Relaxed structures: I4/mcm Ta5Si3(101) on P6/mmm SrAg5(11-21)

1 cell of Ta5Si3(101) on 1 of SrAg5(11-21), with [11-1] along [1-213]; the film is strained by −0.7% and −3.8% in the plane and +2.2% along its normal. The learned potential PET-MAD placed the film on the substrate, for up to three pairs of terminations. DFT then relaxed up to 6 Å on each side of the interface, with the rest of the substrate held and the rest of the film rigid, and the same atoms of each slab alone.

The interface (25 Ag, 18 Si, 5 Sr and 30 Ta atoms), relaxed in r2SCAN+rVV10:
78
Lattice="7.2896 0 0 -0.6115 7.264 0 0 0 38.4" pbc="T T F"
Ag 0.46 6.276 6.751
Ag 0.651 1.592 7.645
Ag 5.145 6.479 7.645
Ag 3.197 0.409 7.655
Ag 6.536 4.04 7.654
Sr 2.824 4.104 7.681
Ag 5.384 1.748 8.812
Ag 0.322 3.024 10.045
Sr 0.039 6.669 10.037
Ag 3.69 6.688 10.046
Ag 2.873 1.853 10.052
Ag 5.075 4.246 10.053
Ag 2.531 4.372 11.236
Ag 1.419 2.046 12.435
Sr 5.064 2.046 12.435
Ag 0 4.468 12.435
Ag 4.758 5.678 12.435
Ag 2.226 6.889 12.435
Ag -0.313 6.984 13.64
Ag -0.037 2.261 14.732
Sr 2.211 4.685 14.833
Ag 5.788 4.652 14.825
Ag 4.405 7.069 14.842
Ag 2.511 1.118 14.885
Ag 4.842 2.267 16.109
Ag -0.114 3.765 17.035
Ag 2.846 7.145 17.193
Sr 7.266 0.183 17.271
Ag 4.355 4.724 17.29
Ag 2.457 2.525 17.471
Ta 1.643 5.109 18.96
Si 4.732 1.611 19.322
Si 0.95 2.689 19.501
Ta 4.169 6.344 19.525
Ta 5.994 3.941 19.565
Ta 2.336 0.53 19.913
Si -0.35 6.234 20.156
Ta 3.331 3.475 20.487
Ta 6.738 1.225 21.037
Si 2.578 5.744 21.526
Ta 0.507 4.183 21.777
Ta 5.117 5.66 21.892
Si 1.767 1.998 21.963
Ta 4.091 0.907 22.095
Si 5.484 3.11 22.361
Ta 0.602 6.856 22.787
Ta 3.167 3.692 23.406
Si 6.188 0.171 23.8
Ta 0.286 2.368 24.09
Si 2.595 1.29 24.244
Ta 5.904 4.892 24.226
Ta 3.257 6.342 24.401
Si 1.178 4.782 24.654
Ta 4.935 2.058 25.07
Ta 0.436 7.019 25.725
Si 4.194 4.295 26.141
Ta 2.114 2.731 26.389
Si 3.395 0.519 26.555
Ta 6.76 4.179 26.551
Ta 5.097 6.693 26.711
Si 7.073 1.645 26.98
Ta 2.185 5.379 27.349
Ta 4.753 2.212 28.002
Si -0.134 5.957 28.424
Ta 1.865 0.903 28.637
Si 3.59 7.067 28.807
Ta 0.204 3.397 28.919
Ta 4.837 4.862 29.02
Si 2.749 3.323 29.232
Ta 6.51 0.587 29.751
Ta 2.013 5.597 30.284
Ta 3.656 1.363 30.787
Si 5.839 2.787 30.946
Ta 6.617 5.258 31.115
Ta 1.208 2.834 31.289
Si 4.334 6.44 31.322
Si 1.311 0.278 31.373
Ta 3.751 4.015 31.714

The strained slab of I4/mcm Ta5Si3(101) alone (18 Si and 30 Ta atoms), relaxed in r2SCAN+rVV10:
48
Lattice="7.2896 0 0 -0.6115 7.264 0 0 0 25.92" pbc="T T F"
Ta 1.628 5.153 6.603
Si 4.704 1.598 6.988
Si 1.015 2.718 6.998
Ta 4.144 6.314 7.046
Ta 6.034 3.902 7.18
Ta 2.352 0.537 7.516
Si -0.412 6.292 7.553
Ta 3.347 3.533 8.038
Ta 6.78 1.263 8.608
Si 2.606 5.78 9.114
Ta 0.523 4.219 9.319
Ta 5.144 5.698 9.407
Si 1.787 2.041 9.514
Ta 4.108 0.935 9.683
Si 5.487 3.154 9.885
Ta 0.614 6.891 10.341
Ta 3.174 3.724 10.967
Si 6.191 0.185 11.354
Ta 0.279 2.389 11.629
Si 2.589 1.315 11.805
Ta 5.897 4.912 11.777
Ta 3.25 6.36 11.955
Si 1.171 4.8 12.208
Ta 4.928 2.076 12.624
Ta 0.429 7.037 13.279
Si 4.187 4.314 13.695
Ta 2.106 2.749 13.943
Si 3.388 0.537 14.108
Ta 6.752 4.198 14.105
Ta 5.089 6.711 14.265
Si 7.066 1.663 14.534
Ta 2.177 5.398 14.903
Ta 4.746 2.231 15.556
Si -0.141 5.975 15.978
Ta 1.857 0.921 16.191
Si 3.583 7.085 16.361
Ta 0.197 3.415 16.473
Ta 4.83 4.88 16.574
Si 2.742 3.342 16.786
Ta 6.502 0.605 17.305
Ta 2.006 5.615 17.838
Ta 3.649 1.382 18.341
Si 5.832 2.805 18.5
Ta 6.61 5.276 18.669
Ta 1.2 2.852 18.843
Si 1.303 0.296 18.927
Si 4.327 6.459 18.876
Ta 3.744 4.033 19.268

The interface (25 Ag, 18 Si, 5 Sr and 30 Ta atoms), relaxed in r2SCAN+rVV10:
78
Lattice="7.2896 0 0 -0.6115 7.264 0 0 0 38.4" pbc="T T F"
Ag 0.46 6.276 6.757
Ag 3.197 0.409 7.661
Ag 0.651 1.592 7.65
Ag 6.536 4.04 7.66
Sr 2.824 4.104 7.687
Ag 5.145 6.479 7.651
Ag 5.384 1.748 8.817
Sr 0.039 6.669 10.043
Ag 2.873 1.853 10.058
Ag 0.322 3.024 10.051
Ag 5.075 4.246 10.059
Ag 3.69 6.688 10.052
Ag 2.531 4.372 11.241
Ag 1.419 2.046 12.44
Sr 5.064 2.046 12.44
Ag 0 4.468 12.44
Ag 4.758 5.678 12.44
Ag 2.226 6.889 12.44
Ag -0.302 6.998 13.63
Ag 2.53 1.133 14.82
Ag -0.036 2.24 14.831
Ag 4.434 7.085 14.835
Sr 2.168 4.648 14.866
Ag 5.877 4.695 14.874
Ag 4.739 2.382 15.985
Ag 2.889 7.242 17.13
Ag -0.138 3.658 17.226
Ag 4.249 4.952 17.17
Sr -0.532 7.151 17.249
Ag 2.349 2.512 17.521
Ta 4.893 2.842 18.792
Ta 1.79 5.125 19.151
Ta 3.193 0.601 19.74
Si 6.66 4.472 19.739
Si 5.765 0.66 19.779
Ta 0.615 2.221 19.861
Ta 4.336 5.445 20.215
Si 2.928 3.261 20.521
Ta -0.094 6.767 20.83
Ta 5.277 2.708 21.508
Si 2.227 6.161 21.779
Ta 0.81 3.978 22.111
Ta 2.519 1.412 22.223
Si 5.823 5.084 22.298
Ta 5.134 0.022 22.479
Si -0.034 1.559 22.709
Ta 3.46 4.316 23.134
Ta 0.112 6.565 23.739
Si 4.232 2.048 24.154
Ta 6.334 3.595 24.424
Ta 1.686 2.147 24.583
Si 5.051 5.808 24.579
Ta 2.738 6.897 24.744
Si 1.358 4.694 24.997
Ta 6.23 0.945 25.412
Ta 3.65 4.143 26.067
Si 1.232 0.394 26.484
Ta 6.525 5.454 26.732
Ta 0.906 2.932 26.892
Si 4.219 6.541 26.875
Ta 3.562 1.485 27.035
Si 5.639 3.046 27.299
Ta 1.883 5.735 27.683
Ta 6.379 0.794 28.363
Si 2.645 3.475 28.772
Ta 4.696 5.068 28.978
Si 4.028 0.03 29.161
Ta 0.055 3.618 29.215
Ta 1.72 1.089 29.303
Si -0.246 6.127 29.506
Ta 4.664 2.418 30.099
Ta 2.015 5.552 30.622
Ta 5.044 6.89 31.113
Si 7.007 1.845 31.157
Ta 2.067 2.941 31.417
Si 3.262 0.662 31.5
Ta 6.685 4.477 31.544
Si 4.146 4.512 31.707

The strained slab of I4/mcm Ta5Si3(101) alone (18 Si and 30 Ta atoms), relaxed in r2SCAN+rVV10:
48
Lattice="7.2896 0 0 -0.6115 7.264 0 0 0 25.92" pbc="T T F"
Ta 4.827 2.882 6.521
Ta 1.732 5.206 7.006
Si 5.801 0.635 7.242
Si 6.628 4.414 7.361
Ta 3.236 0.588 7.497
Ta 0.602 2.179 7.589
Ta 4.313 5.474 7.935
Si 2.898 3.264 8.183
Ta -0.115 6.75 8.494
Ta 5.26 2.701 9.145
Si 2.207 6.189 9.533
Ta 0.795 3.99 9.783
Ta 2.508 1.431 9.915
Si 5.808 5.08 9.987
Ta 5.137 0.025 10.162
Si -0.044 1.569 10.375
Ta 3.447 4.311 10.82
Ta 0.091 6.58 11.432
Si 4.215 2.053 11.847
Ta 6.313 3.602 12.11
Ta 1.664 2.154 12.269
Si 5.03 5.815 12.265
Ta 2.717 6.904 12.43
Si 1.337 4.701 12.683
Ta 6.208 0.952 13.098
Ta 3.628 4.149 13.753
Si 1.21 0.401 14.17
Ta 6.504 5.461 14.418
Ta 0.885 2.939 14.578
Si 4.198 6.548 14.561
Ta 3.541 1.491 14.721
Si 5.618 3.053 14.985
Ta 1.862 5.742 15.369
Ta 6.358 0.801 16.049
Si 2.624 3.482 16.458
Ta 4.675 5.075 16.665
Si 4.007 0.037 16.848
Ta 0.034 3.625 16.901
Ta 1.698 1.095 16.989
Si -0.267 6.134 17.192
Ta 4.643 2.425 17.786
Ta 1.994 5.559 18.308
Si 6.986 1.852 18.843
Ta 5.023 6.896 18.799
Ta 2.046 2.948 19.103
Si 3.241 0.669 19.186
Ta 6.664 4.484 19.23
Si 4.124 4.519 19.393

The interface (25 Ag, 18 Si, 5 Sr and 30 Ta atoms), relaxed in r2SCAN+rVV10:
78
Lattice="7.2896 0 0 -0.6115 7.264 0 0 0 38.4" pbc="T T F"
Ag 0.762 3.921 7.041
Ag 2.831 6.175 7.041
Ag 2.122 1.526 7.093
Sr 5.647 1.509 7.141
Ag 5.332 5.024 7.093
Ag 0.314 6.411 8.208
Ag 3.176 0.422 9.423
Ag 6.523 4.063 9.424
Ag 0.634 1.624 9.467
Sr 2.864 4.07 9.46
Ag 5.114 6.496 9.468
Ag 5.368 1.765 10.632
Ag 2.838 1.859 11.836
Ag 0.306 3.07 11.836
Ag 5.064 4.28 11.836
Sr 0 6.702 11.836
Ag 3.645 6.702 11.836
Ag 2.516 4.393 13.032
Ag 1.337 2.043 14.194
Ag -0.066 4.45 14.225
Ag 2.205 6.926 14.198
Sr 5.046 2.017 14.31
Ag 4.736 5.757 14.271
Ag -0.297 6.966 15.476
Ag 2.512 1.069 16.561
Sr 2.171 4.63 16.623
Ag 5.883 4.732 16.641
Ag 0.003 2.161 16.725
Ag 4.458 7.114 16.925
Ag 4.801 2.51 17.727
Ta -0.137 6.678 18.582
Ta 3.086 0.461 19.123
Si 6.659 4.213 19.12
Si 2.966 3.058 19.257
Ta 4.342 5.355 19.275
Ta 0.591 2.007 19.613
Si 5.801 0.471 19.8
Ta 1.631 5.029 20.189
Ta 5.096 2.732 20.803
Si 1.486 0.002 21.205
Ta 6.105 5.677 21.467
Ta 3.418 7.168 21.563
Si 0.102 3.503 21.667
Ta 2.413 2.396 21.827
Si 3.781 4.625 22.043
Ta 6.811 1.088 22.498
Ta 1.469 5.199 23.103
Si 4.493 1.66 23.51
Ta 5.873 3.867 23.776
Si 0.891 2.791 23.948
Ta 4.202 6.385 23.918
Ta 2.167 0.577 24.1
Si -0.524 6.28 24.353
Ta 3.232 3.556 24.768
Ta 6.635 1.254 25.423
Si 2.492 5.794 25.84
Ta 0.411 4.229 26.087
Ta 5.057 5.678 26.249
Si 1.692 2.017 26.253
Ta 4.006 0.927 26.409
Si 5.371 3.143 26.678
Ta 0.482 6.878 27.047
Ta 3.05 3.711 27.7
Si 6.065 0.192 28.122
Ta 0.162 2.401 28.335
Si 2.499 1.301 28.506
Ta 5.791 4.896 28.617
Ta 3.135 6.361 28.718
Si 1.046 4.822 28.93
Ta 4.807 2.086 29.449
Ta 0.311 7.095 29.983
Ta 1.954 2.862 30.485
Si 4.137 4.286 30.644
Ta 4.915 6.756 30.814
Si 3.243 0.675 31.02
Ta 6.795 4.332 30.987
Si 6.898 1.776 31.071
Ta 2.049 5.513 31.413
